Relaxed crystal structures

Zn2FeTaO6 (R3), relaxed in r2SCAN:
{"group": "R3", "cell": {"a": 5.154, "c": 13.892}, "sites": [["Zn", "3a", 0, 0, 0], ["Zn", "3a", 0, 0, 0.51], ["Fe", "3a", 0, 0, 0.226], ["Ta", "3a", 0, 0, 0.7251], ["O", "9b", -0.0238, 0.6862, 0.6262], ["O", "9b", 0.0365, 0.3427, 0.7924]]}

Ba2AgTaO6 (I4/mmm), relaxed in r2SCAN:
{"group": "I4/mmm", "cell": {"a": 5.885, "c": 8.239}, "sites": [["Ag", "2a", 0, 0, 0], ["Ba", "4d", 0, 0.5, 0.25], ["Ta", "2b", 0, 0, 0.5], ["O", "4e", 0, 0, 0.2601], ["O", "8h", 0.2628, 0.2628, 0]]}

Na2RuTaO6 (R-3), relaxed in r2SCAN:
{"group": "R-3", "cell": {"a": 5.293, "c": 30.993}, "sites": [["Na", "6c", 0, 0, 0.0693], ["Na", "6c", 0, 0, 0.4292], ["Ta", "6c", 0, 0, 0.1742], ["Ru", "6c", 0, 0, 0.3312], ["O", "18f", 0.6791, 0.9504, 0.8695], ["O", "18f", 0.6745, 0.9521, 0.3673]]}
